Relaxed structures: F-43m AlSb(111)B on R-3m Bi4Te3(10-14)

8 cells of AlSb(111)B on 2 of Bi4Te3(10-14), with [10-1] along [1-210]; the film is strained by +2.2% and +0.2% in the plane and −0.5% along its normal. The learned potential PET-MAD placed the film on the substrate, for up to three pairs of terminations. DFT then relaxed up to 6 Å on each side of the interface, with the rest of the substrate held and the rest of the film rigid, and the same atoms of each slab alone.

The strained slab of F-43m AlSb(111)B alone (56 Al and 56 Sb atoms), relaxed in r2SCAN+rVV10:
112
Lattice="8.9078 0 0 0 15.1251 0 0 0 35.84" pbc="T T F"
Al 3.525 7.033 6.599
Al 1.287 13.499 6.831
Sb 7.958 4.512 7.425
Sb 5.773 0.761 7.591
Sb 5.665 8.218 7.835
Sb 3.468 12.24 7.828
Sb 3.597 4.651 7.896
Sb 1.436 8.245 7.903
Sb 8.1 12.154 7.887
Sb 1.329 0.755 7.996
Al 5.718 10.836 8.524
Al 5.927 3.236 8.637
Al 1.2 3.495 8.581
Al 8.014 6.863 8.614
Al 1.389 10.834 8.808
Al 7.871 14.743 8.834
Al 3.684 14.769 8.848
Al 3.553 7.056 9.2
Sb 1.343 3.308 11.319
Sb 8.014 7.109 11.333
Sb 5.786 10.887 11.278
Sb 5.779 3.325 11.356
Sb 1.337 10.854 11.46
Sb 3.566 14.655 11.49
Sb 8.009 14.653 11.479
Sb 3.563 7.094 11.733
Al 3.562 2.069 12.285
Al 8.016 2.069 12.285
Al 1.335 5.85 12.285
Al 5.789 5.85 12.285
Al 3.562 9.632 12.285
Al 8.016 9.632 12.285
Al 1.335 13.413 12.285
Al 5.789 13.413 12.285
Sb 3.561 2.055 14.958
Sb 8.015 2.055 14.958
Sb 1.334 5.837 14.958
Sb 5.788 5.837 14.958
Sb 3.561 9.618 14.958
Sb 8.015 9.618 14.958
Sb 1.334 13.399 14.958
Sb 5.788 13.399 14.958
Al 1.335 0.808 15.825
Al 5.789 0.808 15.825
Al 3.562 4.59 15.825
Al 8.016 4.59 15.825
Al 1.335 8.371 15.825
Al 5.789 8.371 15.825
Al 3.562 12.152 15.825
Al 8.016 12.152 15.825
Sb 1.334 0.795 18.498
Sb 5.788 0.795 18.498
Sb 3.561 4.576 18.498
Sb 8.015 4.576 18.498
Sb 1.334 8.358 18.498
Sb 5.788 8.358 18.498
Sb 3.561 12.139 18.498
Sb 8.015 12.139 18.498
Al 1.335 3.329 19.365
Al 5.789 3.329 19.365
Al 3.562 7.111 19.365
Al 8.016 7.111 19.365
Al 1.335 10.892 19.365
Al 5.789 10.892 19.365
Al 3.562 14.673 19.365
Al 8.016 14.673 19.365
Sb 1.334 3.316 22.038
Sb 5.788 3.316 22.038
Sb 3.561 7.097 22.038
Sb 8.015 7.097 22.038
Sb 1.334 10.878 22.038
Sb 5.788 10.878 22.038
Sb 3.561 14.66 22.038
Sb 8.015 14.66 22.038
Al 3.562 2.069 22.905
Al 8.016 2.069 22.905
Al 1.335 5.85 22.905
Al 5.789 5.85 22.905
Al 3.562 9.632 22.905
Al 8.016 9.632 22.905
Al 1.335 13.413 22.905
Al 5.789 13.413 22.905
Sb 3.549 2.085 25.565
Sb 8.032 2.086 25.565
Sb 1.336 5.836 25.566
Sb 5.789 5.86 25.579
Sb 3.578 9.649 25.565
Sb 8.003 9.647 25.565
Sb 1.335 13.422 25.579
Sb 5.79 13.399 25.566
Al 5.791 0.83 26.351
Al 1.337 8.393 26.351
Al 1.335 0.832 26.502
Al 3.567 4.615 26.498
Al 8.011 4.617 26.497
Al 5.789 8.395 26.502
Al 3.558 12.179 26.497
Al 8.021 12.177 26.498
Sb 5.782 0.857 29.064
Al 5.784 3.577 29.146
Al 7.841 7.087 29.149
Sb 1.328 8.419 29.064
Al 1.33 11.14 29.146
Al 3.387 14.649 29.149
Sb 1.327 1.155 29.189
Sb 3.33 4.49 29.192
Sb 8.238 4.498 29.192
Al 3.719 7.081 29.152
Sb 5.781 8.718 29.189
Sb 3.784 12.06 29.192
Sb 7.784 12.053 29.192
Al 8.173 14.644 29.152

The interface (56 Al, 56 Bi, 56 Sb and 42 Te atoms), relaxed in r2SCAN+rVV10:
210
Lattice="8.9078 0 0 0 15.1251 0 0 0 64" pbc="T T F"
Bi 2.225 0.629 6.569
Bi 6.679 0.629 6.569
Te 4.45 2.676 6.582
Te 8.904 2.676 6.582
Bi 2.224 4.865 7.651
Bi 6.677 4.865 7.651
Te 0.003 7.001 7.9
Te 4.457 7.001 7.9
Bi 2.225 9.457 8.611
Bi 6.679 9.457 8.611
Te 0 11.481 9.071
Te 4.454 11.481 9.071
Bi 2.23 14.61 9.347
Bi 6.684 14.61 9.347
Bi 0.003 1.409 10.161
Bi 4.457 1.409 10.161
Te 2.227 4.144 10.502
Te 6.681 4.144 10.502
Bi 4.452 6.239 11.056
Bi 8.905 6.239 11.056
Te 2.228 8.551 11.546
Te 6.681 8.551 11.546
Bi 0 10.892 12.116
Bi 4.454 10.892 12.116
Te 2.227 12.925 12.748
Te 6.681 12.925 12.748
Bi 0 0.67 13.078
Bi 4.454 0.67 13.078
Bi 2.227 2.652 13.728
Bi 6.681 2.652 13.728
Te 0 5.521 14.058
Te 4.454 5.521 14.058
Bi 2.227 7.554 14.69
Bi 6.681 7.554 14.69
Te 0 9.879 15.217
Te 4.454 9.879 15.217
Bi 2.227 12.204 15.743
Bi 6.681 12.204 15.743
Te 0 14.237 16.375
Te 4.454 14.237 16.375
Bi 2.227 1.981 16.705
Bi 6.681 1.981 16.705
Bi 0 3.963 17.355
Bi 4.454 3.963 17.355
Te 2.227 6.833 17.685
Te 6.681 6.833 17.685
Bi 0 8.866 18.317
Bi 4.454 8.866 18.317
Te 2.227 11.19 18.844
Te 6.681 11.19 18.844
Bi 0 13.515 19.37
Bi 4.454 13.515 19.37
Te 2.227 0.423 20.003
Te 6.681 0.423 20.003
Bi 0 3.293 20.332
Bi 4.454 3.293 20.332
Bi 2.227 5.275 20.983
Bi 6.681 5.275 20.983
Te 0 8.144 21.313
Te 4.454 8.144 21.313
Bi 2.227 10.177 21.945
Bi 6.681 10.177 21.945
Te 0 12.502 22.471
Te 4.454 12.502 22.471
Bi 2.227 14.827 22.998
Bi 6.681 14.827 22.998
Te 0 1.735 23.63
Te 4.454 1.735 23.63
Bi 2.227 4.604 23.96
Bi 6.681 4.604 23.96
Bi 0 6.586 24.61
Bi 4.454 6.586 24.61
Te 2.227 9.456 24.94
Te 6.681 9.456 24.94
Bi 0 11.489 25.572
Bi 4.454 11.489 25.572
Te 6.669 13.724 26.343
Te 2.229 13.715 26.377
Bi 4.443 1.141 26.699
Bi 0.012 1.112 26.751
Te 2.231 3.074 27.298
Te 6.676 3.063 27.288
Bi 8.904 5.924 27.542
Bi 4.451 5.952 27.586
Bi 2.2 7.96 28.16
Bi 6.701 7.956 28.175
Te 8.875 10.67 28.57
Te 4.425 10.781 28.662
Bi 6.728 12.684 29.215
Bi 2.064 12.667 29.338
Te 8.902 15.087 29.625
Te 4.433 0.078 29.68
Bi 2.236 1.922 30.623
Bi 6.634 1.898 30.592
Te 4.454 4.182 30.704
Bi 1.604 6.826 30.904
Bi 7.358 6.819 30.907
Sb 0.101 12.286 32.561
Te 0.052 4.09 32.926
Sb 2.361 8.731 33.059
Sb 6.647 8.731 33.065
Sb 6.476 0.56 33.248
Sb 2.528 0.575 33.256
Sb 4.502 4.578 33.467
Al 6.627 11.582 33.74
Al 0.054 14.697 33.728
Al 2.424 11.576 33.776
Al 4.518 13.522 33.877
Al 4.502 7.278 33.957
Al 2.269 3.098 34.113
Al 6.736 3.087 34.097
Al 0.052 7.821 34.091
Sb 6.753 10.865 36.444
Sb 2.269 10.863 36.46
Sb 4.504 14.502 36.491
Sb 0.048 14.581 36.48
Sb 0.05 7.054 36.614
Sb 4.504 7.118 36.621
Sb 2.264 3.262 36.732
Sb 6.742 3.262 36.719
Al 4.505 1.928 37.42
Al 0.052 9.644 37.417
Al 4.512 9.69 37.413
Al 2.266 13.36 37.442
Al 6.742 13.357 37.44
Al 0.047 1.943 37.465
Al 2.3 5.831 37.453
Al 6.707 5.829 37.452
Sb 0.051 2.038 40.115
Sb 4.505 2.038 40.115
Sb 2.278 5.819 40.115
Sb 6.732 5.819 40.115
Sb 0.051 9.6 40.115
Sb 4.505 9.6 40.115
Sb 2.278 13.382 40.115
Sb 6.732 13.382 40.115
Al 2.279 0.791 40.982
Al 6.733 0.791 40.982
Al 0.052 4.572 40.982
Al 4.506 4.572 40.982
Al 2.279 8.354 40.982
Al 6.733 8.354 40.982
Al 0.052 12.135 40.982
Al 4.506 12.135 40.982
Sb 2.278 0.777 43.655
Sb 6.732 0.777 43.655
Sb 0.051 4.559 43.655
Sb 4.505 4.559 43.655
Sb 2.278 8.34 43.655
Sb 6.732 8.34 43.655
Sb 0.051 12.121 43.655
Sb 4.505 12.121 43.655
Al 2.279 3.312 44.522
Al 6.733 3.312 44.522
Al 0.052 7.093 44.522
Al 4.506 7.093 44.522
Al 2.279 10.874 44.522
Al 6.733 10.874 44.522
Al 0.052 14.656 44.522
Al 4.506 14.656 44.522
Sb 2.278 3.298 47.195
Sb 6.732 3.298 47.195
Sb 0.051 7.08 47.195
Sb 4.505 7.08 47.195
Sb 2.278 10.861 47.195
Sb 6.732 10.861 47.195
Sb 0.051 14.642 47.195
Sb 4.505 14.642 47.195
Al 0.052 2.051 48.062
Al 4.506 2.051 48.062
Al 2.279 5.833 48.062
Al 6.733 5.833 48.062
Al 0.052 9.614 48.062
Al 4.506 9.614 48.062
Al 2.279 13.395 48.062
Al 6.733 13.395 48.062
Sb 0.051 2.038 50.735
Sb 4.505 2.038 50.735
Sb 2.278 5.819 50.735
Sb 6.732 5.819 50.735
Sb 0.051 9.6 50.735
Sb 4.505 9.6 50.735
Sb 2.278 13.382 50.735
Sb 6.732 13.382 50.735
Al 6.726 0.794 51.344
Al 2.272 8.357 51.344
Al 2.276 0.784 51.595
Al 0.043 4.579 51.595
Al 6.729 8.347 51.595
Al 4.497 12.141 51.595
Al 4.532 4.59 51.777
Al 0.078 12.153 51.777
Sb 6.65 0.753 53.926
Sb 2.196 8.315 53.926
Sb 2.144 0.828 54.317
Sb 0.008 4.473 54.32
Sb 6.598 8.39 54.317
Sb 4.462 12.036 54.32
Al 8.879 7.092 54.439
Al 4.425 14.655 54.439
Al 2.437 3.444 54.609
Sb 4.728 4.718 54.637
Al 6.891 11.006 54.609
Sb 0.274 12.281 54.637
Al 6.9 2.92 55.431
Al 4.216 7.464 55.437
Al 2.446 10.482 55.431
Al 8.67 15.026 55.437
Sb 7.955 1.509 57.443
Sb 3.501 9.071 57.443

The strained slab of F-43m AlSb(111)B alone (56 Al and 56 Sb atoms), relaxed in r2SCAN+rVV10:
112
Lattice="8.9078 0 0 0 15.1251 0 0 0 38.4" pbc="T T F"
Sb 2.197 0.712 6.894
Sb 6.788 0.714 6.896
Sb 4.492 4.634 6.885
Sb 2.334 8.277 6.896
Sb 6.651 8.275 6.894
Sb 0.038 12.197 6.884
Al 4.493 0.192 8.089
Al 2.889 2.944 8.09
Al 6.098 2.947 8.09
Al 4.493 7.079 8.067
Al 0.039 7.755 8.089
Al 1.645 10.51 8.09
Al 7.343 10.507 8.09
Al 0.039 14.641 8.067
Sb 2.245 3.311 10.658
Sb 6.752 3.312 10.657
Sb 0.045 7.037 10.662
Sb 4.498 7.076 10.714
Sb 2.299 10.875 10.657
Sb 6.699 10.874 10.658
Sb 0.045 14.638 10.714
Sb 4.499 14.6 10.662
Al 0.045 2.036 11.531
Al 4.5 2.046 11.512
Al 2.287 5.838 11.535
Al 6.711 5.838 11.535
Al 0.046 9.609 11.512
Al 4.499 9.599 11.531
Al 2.257 13.401 11.535
Al 6.741 13.401 11.535
Sb 0.054 2.052 14.207
Sb 4.508 2.052 14.207
Sb 2.281 5.833 14.207
Sb 6.735 5.833 14.207
Sb 0.054 9.614 14.207
Sb 4.508 9.614 14.207
Sb 2.281 13.396 14.207
Sb 6.735 13.396 14.207
Al 2.281 0.805 15.073
Al 6.735 0.805 15.073
Al 0.054 4.586 15.073
Al 4.508 4.586 15.073
Al 2.281 8.367 15.073
Al 6.735 8.367 15.073
Al 0.054 12.149 15.073
Al 4.508 12.149 15.073
Sb 2.281 0.791 17.746
Sb 6.735 0.791 17.746
Sb 0.054 4.573 17.746
Sb 4.508 4.573 17.746
Sb 2.281 8.354 17.746
Sb 6.735 8.354 17.746
Sb 0.054 12.135 17.746
Sb 4.508 12.135 17.746
Al 2.281 3.326 18.613
Al 6.735 3.326 18.613
Al 0.054 7.107 18.613
Al 4.508 7.107 18.613
Al 2.281 10.888 18.613
Al 6.735 10.888 18.613
Al 0.054 14.67 18.613
Al 4.508 14.67 18.613
Sb 2.281 3.312 21.286
Sb 6.735 3.312 21.286
Sb 0.054 7.094 21.286
Sb 4.508 7.094 21.286
Sb 2.281 10.875 21.286
Sb 6.735 10.875 21.286
Sb 0.054 14.656 21.286
Sb 4.508 14.656 21.286
Al 0.054 2.065 22.153
Al 4.508 2.065 22.153
Al 2.281 5.847 22.153
Al 6.735 5.847 22.153
Al 0.054 9.628 22.153
Al 4.508 9.628 22.153
Al 2.281 13.409 22.153
Al 6.735 13.409 22.153
Sb 0.054 2.052 24.826
Sb 4.508 2.052 24.826
Sb 2.281 5.833 24.826
Sb 6.735 5.833 24.826
Sb 0.054 9.614 24.826
Sb 4.508 9.614 24.826
Sb 2.281 13.396 24.826
Sb 6.735 13.396 24.826
Al 6.729 0.808 25.435
Al 2.275 8.371 25.435
Al 2.278 0.798 25.686
Al 0.045 4.593 25.687
Al 6.732 8.361 25.686
Al 4.499 12.155 25.687
Al 4.535 4.604 25.868
Al 0.081 12.167 25.868
Sb 6.652 0.767 28.018
Sb 2.199 8.329 28.018
Sb 2.147 0.842 28.408
Sb 0.011 4.487 28.411
Sb 6.6 8.405 28.408
Sb 4.465 12.05 28.411
Al 8.881 7.106 28.53
Al 4.427 14.669 28.53
Al 2.44 3.458 28.701
Sb 4.731 4.733 28.728
Al 6.894 11.02 28.701
Sb 0.277 12.295 28.728
Al 6.903 2.934 29.522
Al 4.219 7.478 29.529
Al 2.449 10.496 29.522
Al 8.672 15.04 29.529
Sb 7.958 1.523 31.534
Sb 3.504 9.085 31.534
